Relaxed structures from a DFT study of the reaction Si3H8(g) + H* → SiH3* + Si2H6(g) (exchange with a surface group; the molecule's Si atom gives one of its own H atoms to the leaving group, and takes the surface's) at a surface Si atom at a step's edge on H-covered Si(001)-2×1 with unrebonded SB steps

They can include metastable forms and reference structures, such as a clean host or a free molecule. Learned potentials proposed many of the starting structures, and made any amorphous part.

A slab (H102Si205), relaxed in r2SCAN+rVV10 with the first 128 atoms held:
307
Lattice="15.3748 0 0 0 30.7495 0 0 0 27.5" pbc="T T F"
H 1.922 0.789 6
H 5.766 0.789 6
H 9.609 0.789 6
H 13.453 0.789 6
H 1.922 3.055 6
H 5.766 3.055 6
H 9.609 3.055 6
H 13.453 3.055 6
H 1.922 4.633 6
H 5.766 4.633 6
H 9.609 4.633 6
H 13.453 4.633 6
H 1.922 6.899 6
H 5.766 6.899 6
H 9.609 6.899 6
H 13.453 6.899 6
H 1.922 8.476 6
H 5.766 8.476 6
H 9.609 8.476 6
H 13.453 8.476 6
H 1.922 10.742 6
H 5.766 10.742 6
H 9.609 10.742 6
H 13.453 10.742 6
H 1.922 12.32 6
H 5.766 12.32 6
H 9.609 12.32 6
H 13.453 12.32 6
H 1.922 14.586 6
H 5.766 14.586 6
H 9.609 14.586 6
H 13.453 14.586 6
H 1.922 16.164 6
H 5.766 16.164 6
H 9.609 16.164 6
H 13.453 16.164 6
H 1.922 18.43 6
H 5.766 18.43 6
H 9.609 18.43 6
H 13.453 18.43 6
H 1.922 20.007 6
H 5.766 20.007 6
H 9.609 20.007 6
H 13.453 20.007 6
H 1.922 22.273 6
H 5.766 22.273 6
H 9.609 22.273 6
H 13.453 22.273 6
H 1.922 23.851 6
H 5.766 23.851 6
H 9.609 23.851 6
H 13.453 23.851 6
H 1.922 26.117 6
H 5.766 26.117 6
H 9.609 26.117 6
H 13.453 26.117 6
H 1.922 27.695 6
H 5.766 27.695 6
H 9.609 27.695 6
H 13.453 27.695 6
H 1.922 29.961 6
H 5.766 29.961 6
H 9.609 29.961 6
H 13.453 29.961 6
Si 1.922 1.922 6.968
Si 5.766 1.922 6.968
Si 9.609 1.922 6.968
Si 13.453 1.922 6.968
Si 1.922 5.766 6.968
Si 5.766 5.766 6.968
Si 9.609 5.766 6.968
Si 13.453 5.766 6.968
Si 1.922 9.609 6.968
Si 5.766 9.609 6.968
Si 9.609 9.609 6.968
Si 13.453 9.609 6.968
Si 1.922 13.453 6.968
Si 5.766 13.453 6.968
Si 9.609 13.453 6.968
Si 13.453 13.453 6.968
Si 1.922 17.297 6.968
Si 5.766 17.297 6.968
Si 9.609 17.297 6.968
Si 13.453 17.297 6.968
Si 1.922 21.14 6.968
Si 5.766 21.14 6.968
Si 9.609 21.14 6.968
Si 13.453 21.14 6.968
Si 1.922 24.984 6.968
Si 5.766 24.984 6.968
Si 9.609 24.984 6.968
Si 13.453 24.984 6.968
Si 1.922 28.828 6.968
Si 5.766 28.828 6.968
Si 9.609 28.828 6.968
Si 13.453 28.828 6.968
Si 0 1.922 8.327
Si 3.844 1.922 8.327
Si 7.687 1.922 8.327
Si 11.531 1.922 8.327
Si 0 5.766 8.327
Si 3.844 5.766 8.327
Si 7.687 5.766 8.327
Si 11.531 5.766 8.327
Si 0 9.609 8.327
Si 3.844 9.609 8.327
Si 7.687 9.609 8.327
Si 11.531 9.609 8.327
Si 0 13.453 8.327
Si 3.844 13.453 8.327
Si 7.687 13.453 8.327
Si 11.531 13.453 8.327
Si 0 17.297 8.327
Si 3.844 17.297 8.327
Si 7.687 17.297 8.327
Si 11.531 17.297 8.327
Si 0 21.14 8.327
Si 3.844 21.14 8.327
Si 7.687 21.14 8.327
Si 11.531 21.14 8.327
Si 0 24.984 8.327
Si 3.844 24.984 8.327
Si 7.687 24.984 8.327
Si 11.531 24.984 8.327
Si 0 28.828 8.327
Si 3.844 28.828 8.327
Si 7.687 28.828 8.327
Si 11.531 28.828 8.327
Si 0 0.002 9.624
Si 3.844 0.001 9.624
Si 7.688 0.001 9.624
Si 11.531 0.002 9.624
Si 0.004 7.686 9.625
Si 3.847 7.686 9.625
Si 7.689 7.685 9.624
Si 11.538 7.684 9.62
Si 0.002 3.843 9.745
Si 3.841 3.842 9.742
Si 7.689 3.842 9.743
Si 11.536 3.841 9.741
Si 3.866 11.513 9.721
Si 7.67 11.513 9.719
Si 11.545 11.514 9.719
Si 15.358 11.513 9.716
Si 3.857 15.374 9.683
Si 7.667 15.37 9.69
Si 11.537 15.367 9.697
Si 15.349 15.372 9.687
Si 3.876 19.22 9.681
Si 7.652 19.22 9.681
Si 11.568 19.22 9.679
Si 15.341 19.219 9.681
Si 3.864 23.066 9.686
Si 7.667 23.066 9.686
Si 11.552 23.066 9.685
Si 15.355 23.066 9.686
Si 3.861 26.924 9.714
Si 7.67 26.924 9.714
Si 11.549 26.924 9.714
Si 15.358 26.924 9.714
Si 1.922 0.021 10.932
Si 5.766 0.005 10.932
Si 9.61 0.018 10.932
Si 13.453 0.006 10.932
Si 1.926 7.667 10.933
Si 5.768 7.682 10.935
Si 9.617 7.653 10.922
Si 13.457 7.68 10.933
Si 9.612 19.221 10.946
Si 1.916 15.33 10.993
Si 9.596 15.305 11.024
Si 1.922 19.22 10.953
Si 1.922 23.111 10.994
Si 9.61 23.111 10.991
Si 9.61 26.995 11.05
Si 5.763 3.836 11.142
Si 9.616 3.831 11.143
Si 13.456 3.842 11.15
Si 1.923 11.443 11.054
Si 9.605 11.434 11.063
Si 13.452 11.518 11.144
Si 5.757 15.398 11.09
Si 13.446 15.386 11.101
Si 5.763 19.227 11.122
Si 13.454 19.222 11.123
Si 5.765 23.056 11.099
Si 13.454 23.054 11.098
Si 5.765 26.921 11.139
Si 13.454 26.92 11.139
Si 1.922 26.994 11.052
Si 1.923 3.843 11.153
Si 5.772 11.521 11.157
Si 1.915 13.385 12.333
Si 1.921 17.289 12.267
Si 9.612 17.292 12.26
Si 1.923 21.152 12.267
Si 9.611 21.153 12.265
Si 1.923 25.056 12.334
Si 9.611 25.056 12.331
Si 1.923 1.83 12.416
Si 5.766 1.823 12.41
Si 9.611 1.826 12.414
Si 13.454 1.824 12.411
Si 5.761 5.85 12.398
Si 9.624 5.838 12.4
Si 1.925 5.855 12.416
Si 13.458 5.859 12.41
Si 1.929 9.487 12.402
Si 5.778 9.496 12.424
Si 9.618 9.467 12.391
Si 13.456 9.5 12.41
Si 9.59 13.348 12.387
Si 1.923 28.949 12.399
Si 5.766 28.934 12.408
Si 9.61 28.948 12.4
Si 13.454 28.935 12.407
Si 5.759 13.506 12.492
Si 13.445 13.483 12.5
Si 5.761 17.306 12.516
Si 13.454 17.3 12.518
Si 5.765 21.15 12.521
Si 13.454 21.146 12.52
Si 5.766 24.96 12.495
Si 13.455 24.958 12.494
Si 0 1.209 13.628
Si 3.845 1.21 13.628
Si 7.687 1.21 13.627
Si 11.533 1.208 13.628
Si 7.695 6.429 13.602
Si 0.003 6.475 13.628
Si 3.85 6.471 13.628
Si 11.535 6.468 13.626
Si 7.708 8.826 13.605
Si 0.006 8.887 13.624
Si 3.849 8.883 13.63
Si 11.535 8.879 13.624
Si 0.001 29.547 13.624
Si 3.844 29.548 13.624
Si 7.689 29.548 13.624
Si 11.532 29.547 13.624
Si 7.799 17.352 13.744
Si 0.066 13.483 13.77
Si 3.766 13.488 13.765
Si 7.721 13.524 13.811
Si 11.461 13.482 13.792
Si 0.11 17.302 13.76
Si 3.732 17.302 13.761
Si 11.423 17.312 13.754
Si 0.111 21.143 13.76
Si 3.733 21.144 13.761
Si 11.421 21.149 13.758
Si 7.799 21.165 13.758
Si 0.072 24.96 13.768
Si 3.773 24.961 13.769
Si 7.76 24.973 13.765
Si 11.462 24.963 13.765
H 0.085 12.267 14.642
H 3.753 12.269 14.634
H 0.088 26.178 14.638
H 3.756 26.178 14.64
H 7.778 26.199 14.624
H 11.445 26.183 14.632
H 11.471 12.282 14.687
H 3.848 1.738 15.025
H 7.686 1.739 15.023
H 11.535 1.738 15.024
H 15.372 1.738 15.024
H 0 5.945 15.024
H 3.854 5.938 15.023
H 7.694 5.91 15.002
H 11.533 5.936 15.021
H 7.765 9.274 15.023
H 0.012 9.416 15.02
H 3.835 9.409 15.027
H 11.518 9.41 15.019
Si 0.713 15.392 14.995
Si 3.125 15.393 14.996
Si 10.815 15.41 14.99
Si 8.408 15.458 14.969
Si 0.718 19.222 14.978
Si 3.125 19.223 14.978
Si 10.814 19.231 14.977
Si 8.407 19.253 14.977
Si 0.717 23.053 14.995
Si 3.128 23.053 14.996
Si 8.406 23.071 14.995
Si 10.816 23.059 14.994
H 0.009 29.017 15.019
H 3.837 29.018 15.019
H 7.696 29.02 15.02
H 11.524 29.017 15.019
H 6.259 11.068 15.281
Si 7.268 12.101 15.621
H 8.473 11.468 16.214
H 0.176 15.411 16.387
H 3.662 15.407 16.388
H 11.339 15.433 16.388
H 7.877 15.466 16.364
H 0.18 19.222 16.371
H 3.661 19.221 16.372
H 7.866 19.238 16.368
H 11.353 19.228 16.369
H 0.18 23.034 16.388
H 3.664 23.035 16.389
H 7.868 23.043 16.387
H 11.354 23.038 16.387
H 6.654 12.995 16.641
